Relaxed point defects in Bi2InLuS6 (Pmn21)

Each is one defect in a periodic cell, named by the atoms that it adds and removes. Nearby atoms may have rearranged, and its site needn't be the most stable one. Unless it was free, the lattice is the bulk crystal's, which may come from another functional.

One S vacancy (Bi12In6Lu6S35, charge +2), relaxed in r2SCAN+rVV10:
59
Lattice="0 -9.5251 0 -11.7186 0 0 0 0 -13.0515" pbc="T T T"
In -9.561 -8.838 -12.705
In -2.158 -8.843 -12.706
S -9.781 -3.803 -12.732
S -5.85 -3.842 -12.666
S -1.924 -3.807 -12.729
In -5.861 -8.629 -12.578
S -7.827 -7.307 -11.515
S -3.898 -7.315 -11.517
Bi -11.717 -2.075 -10.971
Bi -7.804 -2.112 -10.934
Bi -3.909 -2.109 -10.938
S -9.797 -0.362 -10.359
S -1.921 -0.362 -10.356
S -5.859 -0.463 -10.327
S -9.831 -5.432 -9.349
S -5.86 -5.359 -9.332
S -1.894 -5.431 -9.348
Bi -7.817 -6.999 -8.604
Bi -3.908 -7.001 -8.603
Bi -0.005 -7.045 -8.324
S -7.8 -2.436 -8.063
S -3.917 -2.437 -8.067
S -0.003 -2.436 -8.053
Lu -9.746 -3.96 -7.102
Lu -5.858 -3.983 -7.05
Lu -1.976 -3.958 -7.101
S -9.779 -8.691 -6.786
S -5.859 -8.72 -6.818
S -1.948 -8.688 -6.784
S -7.822 -5.659 -6.218
S -3.896 -5.66 -6.22
S -0.004 -5.624 -6.15
In -7.786 -0.87 -5.995
In -3.932 -0.873 -5.995
In -0.006 -0.895 -5.974
S -9.737 -2.288 -5.024
S -5.858 -2.309 -4.998
S -1.98 -2.292 -5.022
Bi -5.86 -7.381 -4.457
Bi -9.759 -7.414 -4.427
Bi -1.964 -7.412 -4.423
S 0 -9.061 -3.739
S -7.805 -9.039 -3.744
S -3.911 -9.04 -3.744
S -11.716 -4.148 -2.856
S -7.846 -4.258 -2.774
S -3.869 -4.259 -2.773
Bi -9.712 -2.513 -2.159
Bi -5.855 -2.627 -2.149
Bi -1.999 -2.516 -2.146
S -5.852 -6.993 -1.501
S -9.84 -7.037 -1.36
S -1.866 -7.038 -1.356
Lu -11.707 -5.369 -0.614
Lu -7.803 -5.53 -0.404
Lu -3.897 -5.533 -0.405
S -7.732 -0.885 -0.375
S -3.98 -0.892 -0.383
S 0 -0.705 -0.283

One S vacancy (Bi12In6Lu6S35, charge -2), relaxed in r2SCAN+rVV10:
59
Lattice="0 -9.5251 0 -11.7186 0 0 0 0 -13.0515" pbc="T T T"
S -1.911 -3.862 -12.699
S -9.781 -3.828 -12.654
S -5.866 -3.839 -12.683
In -1.984 -8.652 -12.574
In -5.845 -8.653 -12.541
In -9.764 -8.579 -12.512
S -7.827 -7.189 -11.502
S -3.918 -7.21 -11.532
S -0.023 -7.154 -11.536
Bi -3.877 -2.088 -11.078
Bi -11.693 -2.074 -11
Bi -7.8 -2.043 -11.008
S -1.945 -0.431 -10.295
S -5.827 -0.454 -10.244
S -9.75 -0.408 -10.228
S -5.856 -5.359 -9.29
S -1.966 -5.375 -9.311
S -9.769 -5.346 -9.276
Bi -0.002 -7.001 -8.661
Bi -7.815 -7.018 -8.624
Bi -3.922 -7.039 -8.632
S -11.712 -2.508 -8.065
S -7.809 -2.5 -8.01
S -3.899 -2.493 -8.024
Lu -9.768 -3.964 -6.982
Lu -5.842 -3.979 -6.999
Lu -1.951 -3.999 -7.034
S -9.766 -8.734 -6.848
S -5.863 -8.713 -6.825
S -1.953 -8.734 -6.823
S -7.809 -5.672 -6.198
S -3.896 -5.702 -6.219
S -0.004 -5.683 -6.182
In -7.836 -0.89 -5.993
In -3.904 -0.888 -6.008
In -0.004 -0.903 -6.029
S -9.813 -2.292 -4.963
S -5.873 -2.272 -4.997
S -1.91 -2.346 -5.04
Bi -9.756 -7.397 -4.48
Bi -5.845 -7.365 -4.424
Bi -1.95 -7.388 -4.418
S -11.706 -9.045 -3.786
S -7.808 -9.028 -3.772
S -3.91 -9.049 -3.772
S -4.122 -4.329 -2.845
S -7.96 -4.154 -2.757
Bi -1.471 -3.213 -2.36
Bi -5.911 -2.623 -2.139
Bi -10.056 -2.489 -1.99
S -9.782 -6.964 -1.548
S -5.879 -7.032 -1.489
S -1.944 -7.032 -1.5
Lu -11.715 -5.494 -0.524
Lu -7.816 -5.499 -0.508
Lu -3.897 -5.488 -0.527
S -3.912 -0.778 -0.307
S -7.771 -0.719 -0.257
S -11.628 -0.689 -0.238

One S vacancy (Bi12In6Lu6S35, charge -1, atomic moments summing to 0.7 μB), relaxed in r2SCAN+rVV10:
59
Lattice="0 -9.5251 0 -11.7186 0 0 0 0 -13.0515" pbc="T T T"
S -5.865 -3.829 -12.698
In -9.762 -8.624 -12.591
In -1.962 -8.639 -12.598
S -9.77 -3.852 -12.643
S -1.953 -3.85 -12.643
In -5.855 -8.637 -12.539
S -7.834 -7.219 -11.528
S -3.89 -7.228 -11.526
S -0.001 -7.198 -11.549
Bi -11.714 -2.078 -10.991
Bi -7.81 -2.051 -11.019
Bi -3.902 -2.065 -11.035
S -9.773 -0.416 -10.295
S -1.943 -0.426 -10.303
S -5.859 -0.433 -10.247
S -9.772 -5.361 -9.287
S -5.856 -5.367 -9.311
S -1.95 -5.376 -9.297
Bi -11.717 -7.009 -8.608
Bi -7.813 -7.022 -8.631
Bi -3.914 -7.028 -8.62
S -11.716 -2.5 -8.054
S -7.815 -2.492 -8.025
S -3.897 -2.483 -8.024
Lu -9.759 -3.972 -7.001
Lu -5.854 -3.982 -7.026
Lu -1.957 -3.982 -7.023
S -9.766 -8.749 -6.85
S -1.954 -8.754 -6.842
S -5.863 -8.734 -6.828
S -7.808 -5.688 -6.214
S -3.907 -5.692 -6.212
S -0.001 -5.678 -6.176
In -11.717 -0.91 -6.016
In -7.825 -0.905 -5.996
In -3.903 -0.905 -5.993
S -9.799 -2.315 -4.972
S -5.861 -2.302 -4.992
S -1.912 -2.337 -4.985
Bi -9.754 -7.422 -4.48
Bi -5.858 -7.398 -4.451
Bi -1.965 -7.426 -4.468
S -11.716 -9.058 -3.781
S -7.806 -9.055 -3.765
S -3.911 -9.063 -3.76
S -7.83 -4.2 -2.785
S -3.934 -4.225 -2.789
Bi -1.742 -2.783 -2.145
Bi -9.958 -2.684 -2.066
Bi -5.866 -2.565 -2.126
S -9.808 -6.948 -1.555
S -5.86 -7.013 -1.506
S -1.931 -6.959 -1.544
Lu -7.812 -5.507 -0.496
Lu -3.914 -5.504 -0.481
Lu -0.013 -5.487 -0.458
S -11.7 -0.765 -0.321
S -3.928 -0.761 -0.3
S -7.777 -0.743 -0.295

One Lu vacancy (Bi12In6Lu5S36, charge -3), loosely relaxed in r2SCAN+rVV10:
59
Lattice="0 -9.5251 0 -11.7186 0 0 0 0 -13.0515" pbc="T T T"
S -5.857 -3.883 -12.758
In -9.803 -8.553 -12.553
In -1.907 -8.555 -12.554
S -9.636 -3.756 -12.636
S -2.076 -3.752 -12.634
In -5.856 -8.605 -12.497
S -11.715 -7.176 -11.549
S -7.829 -7.203 -11.506
S -3.883 -7.205 -11.506
Bi -11.715 -2.229 -11.139
Bi -7.811 -2.129 -11.111
Bi -3.904 -2.13 -11.106
S -9.783 -0.521 -10.399
S -1.933 -0.52 -10.4
S -5.858 -0.399 -10.284
S -9.765 -5.356 -9.281
S -5.856 -5.356 -9.286
S -1.951 -5.356 -9.283
Bi -0.001 -7.067 -8.806
Bi -7.817 -7.012 -8.573
Bi -3.901 -7.012 -8.577
S -11.716 -2.52 -8.088
S -7.832 -2.523 -8.063
S -3.886 -2.521 -8.062
Lu -9.8 -3.995 -6.968
Lu -5.858 -3.951 -7.011
Lu -1.917 -3.996 -6.968
S -9.754 -8.718 -6.861
S -5.859 -8.709 -6.852
S -1.967 -8.719 -6.854
S -7.801 -5.668 -6.176
S -3.917 -5.671 -6.176
S -11.717 -5.665 -6.146
In -7.858 -0.888 -6.08
In -3.863 -0.892 -6.076
In 0 -0.865 -6.104
S -9.79 -2.261 -5.005
S -1.922 -2.262 -5.003
S -5.858 -2.249 -5.019
Bi -5.859 -7.415 -4.438
Bi -9.766 -7.395 -4.274
Bi -1.949 -7.393 -4.273
S -11.715 -9.091 -3.792
S -7.79 -9.092 -3.802
S -3.923 -9.092 -3.803
S -7.817 -4.188 -2.798
S -3.897 -4.187 -2.796
S 0.001 -4.21 -2.575
Bi -9.823 -2.589 -1.985
Bi -1.887 -2.586 -1.987
Bi -5.856 -2.539 -2.047
S -9.771 -7.044 -1.543
S -5.857 -7.006 -1.501
S -1.944 -7.045 -1.537
Lu -7.894 -5.554 -0.521
Lu -3.823 -5.55 -0.518
S -11.714 -0.821 -0.372
S -7.75 -0.742 -0.341
S -3.964 -0.742 -0.333

One Lu vacancy (Bi12In6Lu5S36, charge -2, atomic moments summing to 0.6 μB), loosely relaxed in r2SCAN+rVV10:
59
Lattice="0 -9.5251 0 -11.7186 0 0 0 0 -13.0515" pbc="T T T"
S -5.871 -3.832 -12.742
In -9.816 -8.508 -12.573
In -1.91 -8.522 -12.557
S -9.683 -3.77 -12.639
S -2.052 -3.778 -12.625
In -5.87 -8.588 -12.515
S -0.004 -7.117 -11.596
S -7.829 -7.193 -11.512
S -3.902 -7.202 -11.512
Bi 0.001 -2.166 -11.092
Bi -7.84 -2.093 -11.097
Bi -3.899 -2.097 -11.081
S -9.798 -0.46 -10.378
S -1.94 -0.467 -10.372
S -5.867 -0.399 -10.299
S -9.755 -5.383 -9.298
S -5.847 -5.382 -9.288
S -1.947 -5.379 -9.296
Bi -11.714 -7.087 -8.862
Bi -7.809 -7.035 -8.574
Bi -3.896 -7.034 -8.577
S -11.711 -2.526 -8.08
S -7.822 -2.527 -8.058
S -3.867 -2.525 -8.051
Lu -9.788 -4.015 -6.992
Lu -5.847 -3.973 -7.024
Lu -1.908 -4.019 -6.984
S -9.738 -8.765 -6.849
S -1.957 -8.764 -6.846
S -5.842 -8.746 -6.846
S -11.705 -5.702 -6.167
S -7.791 -5.69 -6.181
S -3.905 -5.694 -6.177
In -11.707 -0.903 -6.067
In -7.85 -0.925 -6.045
In -3.855 -0.924 -6.035
S -9.799 -2.321 -4.983
S -5.85 -2.286 -5.01
S -1.896 -2.324 -4.976
Bi -5.847 -7.451 -4.458
Bi -1.926 -7.414 -4.386
Bi -9.751 -7.415 -4.349
S -11.702 -9.089 -3.783
S -7.784 -9.113 -3.786
S -3.891 -9.102 -3.782
S -7.812 -4.147 -2.781
S -3.916 -4.146 -2.772
S -0.023 -4.242 -2.623
Bi -5.862 -2.491 -2.066
Bi -9.798 -2.569 -1.937
Bi -1.939 -2.56 -1.91
S -9.772 -6.984 -1.575
S -1.987 -7.011 -1.566
S -5.864 -7.001 -1.511
Lu -7.875 -5.526 -0.508
Lu -3.868 -5.515 -0.497
S -0.01 -0.788 -0.36
S -7.799 -0.719 -0.348
S -3.937 -0.727 -0.334

One Bi vacancy (Bi11In6Lu6S36, charge -3), relaxed in r2SCAN+rVV10:
59
Lattice="0 -9.5251 0 -11.7186 0 0 0 0 -13.0515" pbc="T T T"
S -9.764 -3.942 -12.757
S -5.857 -3.979 -12.706
S -1.952 -3.943 -12.749
In -5.857 -8.844 -12.559
In -9.823 -8.728 -12.539
In -1.898 -8.73 -12.543
S -7.799 -7.389 -11.521
S -3.921 -7.385 -11.523
S -0.003 -7.371 -11.439
Bi -11.716 -2.277 -10.942
Bi -7.843 -2.32 -10.849
Bi -3.87 -2.324 -10.829
S -9.769 -0.615 -10.329
S -5.862 -0.623 -10.309
S -1.947 -0.612 -10.327
S -9.611 -4.959 -9.464
S -2.112 -4.943 -9.463
S -5.857 -5.191 -9.306
Bi -7.969 -6.727 -8.755
Bi -3.749 -6.722 -8.762
S -7.801 -2.381 -7.963
S -3.912 -2.378 -7.96
S 0 -2.393 -8.032
Lu -9.819 -3.965 -7.051
Lu -1.9 -3.964 -7.043
Lu -5.858 -3.876 -6.951
S -9.76 -8.664 -6.881
S -1.959 -8.663 -6.872
S -5.859 -8.643 -6.825
S -7.827 -5.566 -6.199
S -3.891 -5.57 -6.201
S -11.715 -5.572 -6.134
In -0.002 -0.775 -6.034
In -7.826 -0.739 -6
In -3.887 -0.738 -5.995
S -9.768 -2.224 -5.002
S -1.948 -2.223 -4.996
S -5.853 -2.191 -4.932
Bi -9.8 -7.288 -4.625
Bi -1.922 -7.289 -4.617
Bi -5.862 -7.358 -4.484
S -7.821 -8.95 -3.772
S -11.715 -8.942 -3.822
S -3.897 -8.948 -3.768
S -7.798 -4.267 -2.763
S -3.924 -4.268 -2.761
S -0.002 -4.28 -2.731
Bi -9.771 -2.612 -2.101
Bi -1.949 -2.613 -2.089
Bi -5.859 -2.585 -2.022
S -9.76 -7.121 -1.509
S -5.858 -7.142 -1.46
S -1.96 -7.121 -1.51
Lu -7.825 -5.656 -0.468
Lu -3.892 -5.654 -0.468
Lu 0.001 -5.712 -0.41
S -7.832 -0.938 -0.303
S -3.881 -0.938 -0.302
S -0.001 -0.943 -0.34

One Bi vacancy (Bi11In6Lu6S36, charge -2, atomic moments summing to 0.6 μB), relaxed in r2SCAN+rVV10:
59
Lattice="0 -9.5251 0 -11.7186 0 0 0 0 -13.0515" pbc="T T T"
S -9.768 -3.934 -12.751
S -5.86 -3.968 -12.715
S -1.949 -3.943 -12.739
In -5.863 -8.803 -12.555
In -9.825 -8.707 -12.516
In -1.895 -8.707 -12.521
S -7.806 -7.369 -11.514
S -3.917 -7.364 -11.507
S -0.013 -7.324 -11.419
Bi -11.717 -2.249 -10.964
Bi -7.839 -2.28 -10.911
Bi -3.889 -2.268 -10.932
S -9.771 -0.597 -10.32
S -5.861 -0.6 -10.319
S -1.957 -0.597 -10.321
S -9.62 -4.997 -9.443
S -2.192 -4.911 -9.408
S -5.866 -5.225 -9.299
Bi -7.974 -6.774 -8.726
Bi -3.802 -6.773 -8.71
S -7.787 -2.397 -7.986
S -3.905 -2.429 -7.986
S -0.005 -2.411 -8.028
Lu -9.804 -3.965 -7.048
Lu -1.89 -3.957 -6.973
S -9.758 -8.663 -6.885
S -1.954 -8.673 -6.866
Lu -5.873 -3.903 -6.949
S -5.84 -8.645 -6.849
S -7.828 -5.59 -6.19
S -3.893 -5.585 -6.182
S -11.713 -5.589 -6.136
In -11.703 -0.786 -6.043
In -7.823 -0.745 -6.038
In -3.872 -0.75 -6.01
S -9.747 -2.226 -5.003
S -5.833 -2.185 -4.959
S -1.937 -2.213 -4.977
Bi -9.78 -7.323 -4.6
Bi -1.923 -7.323 -4.579
Bi -5.854 -7.364 -4.49
S -11.704 -8.968 -3.817
S -7.812 -8.976 -3.79
S -3.894 -8.961 -3.768
S -7.795 -4.261 -2.777
S -3.918 -4.261 -2.767
S -0.001 -4.274 -2.752
Bi -9.765 -2.612 -2.104
Bi -1.945 -2.613 -2.079
Bi -5.855 -2.589 -2.025
S -9.763 -7.132 -1.503
S -5.862 -7.135 -1.472
S -1.957 -7.125 -1.509
Lu -3.894 -5.652 -0.475
Lu -7.83 -5.649 -0.477
Lu -11.714 -5.701 -0.427
S -11.717 -0.92 -0.331
S -7.829 -0.921 -0.31
S -3.887 -0.91 -0.319

One In vacancy (Bi12In5Lu6S36, charge -3), relaxed in r2SCAN+rVV10:
59
Lattice="0 -9.5251 0 -11.7186 0 0 0 0 -13.0515" pbc="T T T"
S -9.752 -3.905 -12.694
S -5.856 -3.903 -12.712
S -1.968 -3.9 -12.698
In -9.807 -8.715 -12.591
In -1.91 -8.714 -12.593
In -5.858 -8.688 -12.545
S -7.833 -7.354 -11.49
S -3.888 -7.352 -11.491
S -0.001 -7.309 -11.471
Bi -7.819 -2.185 -11.013
Bi -3.897 -2.185 -11.02
Bi 0.001 -2.243 -10.904
S -9.77 -0.537 -10.351
S -1.95 -0.538 -10.355
S -5.859 -0.541 -10.326
S -5.864 -5.205 -9.322
S -9.763 -5.375 -9.239
S -1.96 -5.378 -9.243
Bi -7.805 -6.96 -8.46
Bi -3.921 -6.962 -8.457
Bi -0.003 -7.03 -8.496
S -0.002 -2.509 -8.148
S -7.841 -2.376 -8.032
S -3.882 -2.384 -8.039
Lu -5.862 -3.868 -7.07
Lu -9.808 -3.839 -7.025
Lu -1.912 -3.846 -7.032
S -9.614 -8.579 -6.931
S -2.112 -8.584 -6.938
S -5.859 -8.681 -6.803
S -0.004 -5.617 -6.174
S -7.771 -5.542 -6.179
S -3.951 -5.535 -6.18
In -7.89 -0.844 -5.961
In -3.836 -0.849 -5.967
S -9.774 -2.25 -4.965
S -5.86 -2.216 -4.983
S -1.942 -2.25 -4.974
Bi -9.837 -7.422 -4.533
Bi -5.858 -7.353 -4.489
Bi -1.889 -7.426 -4.535
S -0.003 -9.058 -3.959
S -7.818 -8.998 -3.755
S -3.899 -9.005 -3.756
S -0.002 -4.263 -2.779
S -7.788 -4.283 -2.745
S -3.937 -4.28 -2.749
Bi -9.754 -2.566 -2.293
Bi -1.964 -2.563 -2.305
Bi -5.86 -2.589 -2.076
S -5.859 -7.056 -1.482
S -9.788 -7.048 -1.495
S -1.933 -7.049 -1.498
Lu -7.842 -5.616 -0.409
Lu -3.877 -5.615 -0.413
Lu -0.003 -5.567 -0.403
S -11.717 -0.824 -0.385
S -7.792 -0.864 -0.344
S -3.923 -0.864 -0.349

One In vacancy (Bi12In5Lu6S36, charge -2, atomic moments summing to 0.6 μB), relaxed in r2SCAN+rVV10:
59
Lattice="0 -9.5251 0 -11.7186 0 0 0 0 -13.0515" pbc="T T T"
S -9.779 -3.91 -12.719
S -5.871 -3.915 -12.716
S -1.962 -3.905 -12.705
In -9.799 -8.702 -12.575
In -1.941 -8.705 -12.568
In -5.866 -8.695 -12.537
S -7.834 -7.341 -11.492
S -3.905 -7.345 -11.48
S -0.009 -7.313 -11.475
Bi -7.825 -2.189 -11.007
Bi -3.905 -2.194 -11.015
Bi -0.008 -2.217 -10.99
S -1.955 -0.546 -10.35
S -9.782 -0.541 -10.349
S -5.868 -0.549 -10.323
S -5.846 -5.226 -9.3
S -9.755 -5.336 -9.241
S -1.946 -5.337 -9.237
Bi -11.711 -6.997 -8.513
Bi -7.806 -6.95 -8.468
Bi -3.898 -6.943 -8.454
S -11.712 -2.563 -8.168
S -7.833 -2.39 -8.031
S -3.876 -2.39 -8.034
Lu -9.794 -3.852 -6.993
Lu -5.853 -3.865 -7.05
Lu -1.922 -3.855 -6.988
S -9.626 -8.596 -6.939
S -2.073 -8.592 -6.928
S -5.849 -8.656 -6.825
S -11.714 -5.619 -6.167
S -7.771 -5.546 -6.17
S -3.932 -5.543 -6.157
In -7.853 -0.823 -5.993
In -3.83 -0.836 -5.983
S -9.758 -2.219 -4.973
S -5.845 -2.204 -4.982
S -1.919 -2.214 -4.972
Bi -9.806 -7.43 -4.562
Bi -1.899 -7.433 -4.538
Bi -5.855 -7.345 -4.474
S -11.708 -9.099 -3.912
S -7.804 -8.996 -3.769
S -3.9 -8.999 -3.765
S -7.812 -4.258 -2.765
S -3.947 -4.275 -2.755
S -0.013 -4.263 -2.787
Bi -1.978 -2.575 -2.288
Bi -9.777 -2.57 -2.23
Bi -5.871 -2.58 -2.061
S -9.801 -7.072 -1.507
S -5.862 -7.068 -1.486
S -1.947 -7.08 -1.503
Lu -7.845 -5.623 -0.437
Lu -3.885 -5.619 -0.42
Lu -0.021 -5.592 -0.424
S -0.006 -0.828 -0.389
S -7.808 -0.872 -0.344
S -3.932 -0.869 -0.343

One interstitial S atom (Bi12In6Lu6S37, charge -2), loosely relaxed in r2SCAN+rVV10:
61
Lattice="0 -9.5251 0 -11.7186 0 0 0 0 -13.0515" pbc="T T T"
S -9.78 -3.85 -12.679
S -1.937 -3.844 -12.688
In -9.699 -8.677 -12.612
In -5.856 -8.734 -12.6
In -2.019 -8.678 -12.619
S -5.857 -3.888 -12.65
S -0.001 -7.326 -11.572
S -7.748 -7.373 -11.509
S -3.97 -7.373 -11.51
Bi -11.717 -2.071 -11.248
Bi -7.821 -2.164 -10.922
Bi -3.885 -2.16 -10.907
S -9.741 -0.477 -10.356
S -1.975 -0.464 -10.358
S -5.859 -0.531 -10.304
S 0.001 -4.172 -9.394
S -9.292 -5.572 -9.303
S -2.437 -5.559 -9.312
S -5.863 -5.452 -9.236
Bi -0.005 -6.723 -8.882
Bi -7.667 -7.229 -8.456
Bi -4.057 -7.221 -8.463
S -7.791 -2.432 -7.994
S -3.931 -2.435 -8.002
S -11.712 -1.964 -7.769
Lu -9.921 -3.887 -7.334
Lu -1.801 -3.884 -7.336
Lu -5.862 -4.012 -7.007
S -9.705 -8.676 -6.754
S -2.023 -8.673 -6.755
S -5.862 -8.85 -6.614
S -7.799 -5.694 -6.182
S -3.927 -5.697 -6.18
S -0.003 -5.572 -6.234
In -7.849 -0.893 -5.875
In -3.871 -0.894 -5.877
In -0.003 -0.796 -5.69
S -9.729 -2.38 -4.96
S -1.987 -2.384 -4.965
S -5.858 -2.349 -4.917
Bi -2.009 -7.25 -4.553
Bi -9.708 -7.259 -4.547
Bi -5.861 -7.383 -4.383
S -7.871 -8.992 -3.669
S -3.842 -8.988 -3.675
S 0.001 -8.86 -3.699
S 0 -4.226 -2.765
S -7.806 -4.286 -2.708
S -3.919 -4.278 -2.71
Bi -9.738 -2.574 -2.174
Bi -1.98 -2.569 -2.165
Bi -5.861 -2.605 -2.062
S -9.758 -6.989 -1.479
S -5.857 -7.012 -1.481
S -1.96 -6.987 -1.482
S 0 -0.698 -0.535
Lu -7.815 -5.582 -0.359
Lu -3.899 -5.58 -0.363
Lu 0.001 -5.535 -0.43
S -7.79 -0.89 -0.334
S -3.922 -0.896 -0.338

One interstitial S atom (Bi12In6Lu6S37, charge -1, atomic moments summing to 0.7 μB), relaxed in r2SCAN+rVV10:
61
Lattice="0 -9.5251 0 -11.7186 0 0 0 0 -13.0515" pbc="T T T"
S -9.78 -3.86 -12.674
S -5.865 -3.858 -12.674
S -1.958 -3.856 -12.681
In -5.859 -8.689 -12.591
In -9.754 -8.623 -12.593
In -1.975 -8.622 -12.592
S -7.776 -7.321 -11.516
S -3.949 -7.321 -11.514
S -0.004 -7.31 -11.505
Bi -0.009 -2.031 -11.393
Bi -7.832 -2.118 -10.958
Bi -3.894 -2.12 -10.957
S -9.781 -0.478 -10.356
S -1.955 -0.473 -10.355
S -5.865 -0.489 -10.306
S -9.639 -5.724 -9.266
S -2.067 -5.716 -9.279
S -5.856 -5.44 -9.284
S -11.674 -3.763 -9.285
Bi -7.707 -7.212 -8.552
Bi -11.71 -7.239 -8.497
Bi -3.989 -7.195 -8.517
S -7.81 -2.459 -8.025
S -3.905 -2.463 -8.038
S -11.706 -2.019 -7.708
Lu -9.885 -3.927 -7.277
Lu -1.817 -3.918 -7.302
Lu -5.855 -4.01 -7.042
S -5.857 -8.836 -6.696
S -9.726 -8.704 -6.723
S -2 -8.709 -6.727
S -0.002 -5.671 -6.254
S -7.814 -5.688 -6.244
S -3.886 -5.674 -6.238
In -7.82 -0.931 -5.903
In -3.891 -0.938 -5.909
In 0 -0.797 -5.571
S -1.977 -2.39 -4.955
S -9.733 -2.377 -4.945
S -5.854 -2.359 -4.949
Bi -2.029 -7.253 -4.486
Bi -9.683 -7.248 -4.497
Bi -5.856 -7.4 -4.438
S -7.841 -9.006 -3.709
S -3.866 -9.018 -3.711
S -11.713 -8.797 -3.644
S -0.006 -4.232 -2.751
S -7.795 -4.252 -2.735
S -3.942 -4.247 -2.736
Bi -9.746 -2.577 -2.137
Bi -1.983 -2.575 -2.142
Bi -5.864 -2.566 -2.04
S -9.756 -6.967 -1.504
S -5.867 -7.018 -1.505
S -1.981 -6.972 -1.508
S -0.008 -0.619 -0.646
Lu -7.81 -5.561 -0.407
Lu -3.925 -5.565 -0.409
Lu -0.013 -5.565 -0.412
S -7.818 -0.836 -0.33
S -3.914 -0.843 -0.336

One interstitial Lu atom (Bi12In6Lu7S36, charge +3), relaxed in r2SCAN+rVV10:
61
Lattice="0 -9.5251 0 -11.7186 0 0 0 0 -13.0515" pbc="T T T"
S -9.759 -4.087 -12.747
S -1.956 -4.09 -12.746
S -5.855 -4.014 -12.741
In -9.721 -8.865 -12.599
In -1.997 -8.856 -12.598
In -5.861 -8.831 -12.55
S -7.847 -7.45 -11.481
S -3.882 -7.443 -11.481
S -11.717 -7.561 -11.389
Bi -0.005 -2.518 -11.342
Bi -7.721 -2.404 -11.076
Bi -3.988 -2.397 -11.07
S -9.804 -0.803 -10.458
S -1.914 -0.788 -10.454
S -5.859 -0.691 -10.391
S -9.693 -4.926 -9.354
S -2.022 -4.92 -9.352
S -5.859 -5.138 -9.33
Lu -11.704 -9.373 -8.888
Bi -7.823 -6.774 -8.615
Bi -3.902 -6.767 -8.62
Bi -0.002 -6.274 -8.514
S -7.778 -2.263 -8.026
S -3.942 -2.262 -8.026
S -0.001 -2.229 -7.913
S -9.882 -8.562 -7.006
S -1.839 -8.558 -6.998
S -5.86 -8.44 -6.957
Lu -5.859 -3.775 -6.977
Lu -9.671 -3.714 -6.941
Lu -2.047 -3.71 -6.937
S -7.828 -5.489 -6.21
S -3.889 -5.49 -6.207
S 0 -5.287 -6.117
In -7.793 -0.634 -6.108
In -3.924 -0.633 -6.109
In -11.709 -0.825 -5.696
S -5.857 -2.05 -4.976
S -9.672 -2.092 -4.894
S -2.033 -2.083 -4.893
Bi -5.861 -7.16 -4.536
Bi -1.951 -7.189 -4.383
Bi -9.766 -7.183 -4.346
S -7.819 -8.842 -3.92
S -3.899 -8.838 -3.923
S -11.717 -8.842 -3.716
S -7.791 -4.402 -2.814
S -3.935 -4.401 -2.814
S -0.003 -4.428 -2.771
Bi -5.859 -2.693 -2.212
Bi -9.75 -2.756 -2.097
Bi -1.971 -2.755 -2.095
S -9.751 -7.202 -1.517
S -5.855 -7.25 -1.504
S -1.966 -7.202 -1.519
Lu -7.771 -5.759 -0.465
Lu -3.942 -5.759 -0.468
Lu -0.002 -5.804 -0.432
S -11.716 -1.006 -0.446
S -7.83 -1.024 -0.358
S -3.882 -1.018 -0.358

One interstitial Bi atom (Bi13In6Lu6S36, charge +5), relaxed in r2SCAN+rVV10:
61
Lattice="0 -9.5251 0 -11.7186 0 0 0 0 -13.0515" pbc="T T T"
S -9.815 -3.756 -12.673
S -1.822 -3.748 -12.672
In -5.995 -8.773 -12.642
In -9.559 -8.572 -12.628
In -1.941 -8.563 -12.571
S -5.803 -3.7 -12.57
S -7.7 -7.248 -11.475
S -11.505 -7.121 -11.484
S -3.526 -6.901 -11.247
Bi -11.652 -1.8 -11.187
Bi -3.936 -2.05 -10.999
Bi -7.779 -2.05 -10.798
S -9.709 -0.295 -10.279
S -5.787 -0.333 -10.288
S -1.944 -0.315 -10.303
Bi -11.531 -4.905 -10.102
S -2.361 -6.17 -9.699
S -9.033 -4.837 -9.589
S -5.857 -5.565 -9.146
Bi -0.304 -8.274 -8.576
Bi -7.933 -7.001 -8.564
Bi -4.214 -7.342 -8.124
S -4.009 -2.517 -8.053
S -0.065 -2.409 -8.035
S -7.727 -2.34 -7.949
S -0.083 -5.75 -7.502
Lu -9.703 -3.888 -7.152
Lu -2.062 -3.904 -7.078
Lu -5.918 -4.06 -6.941
S -9.975 -8.812 -6.715
S -2.007 -8.827 -6.665
S -6.015 -8.717 -6.614
S -7.967 -5.68 -6.145
S -3.879 -5.7 -6.093
In -4.015 -1.021 -5.937
In -7.9 -0.919 -5.874
In -0.021 -1.035 -5.752
S -9.754 -2.428 -4.955
S -2.024 -2.417 -4.975
S -5.927 -2.322 -4.9
Bi -9.861 -7.403 -4.346
Bi -5.929 -7.342 -4.274
Bi -1.984 -7.436 -4.161
S -3.938 -9.064 -3.731
S -7.931 -9.003 -3.696
S -0.053 -9.127 -3.581
S 0.001 -4.156 -2.872
S -7.738 -4.172 -2.672
S -3.893 -4.122 -2.715
Bi -9.719 -2.543 -2.124
Bi -5.845 -2.462 -2.07
Bi -1.92 -2.508 -2.084
S -9.638 -6.914 -1.519
S -1.976 -6.928 -1.448
S -5.739 -6.951 -1.314
Lu -11.643 -5.471 -0.624
Lu -3.867 -5.328 -0.387
S -11.667 -0.509 -0.379
Lu -7.752 -5.419 -0.305
S -7.839 -0.855 -0.302
S -3.862 -0.645 -0.249
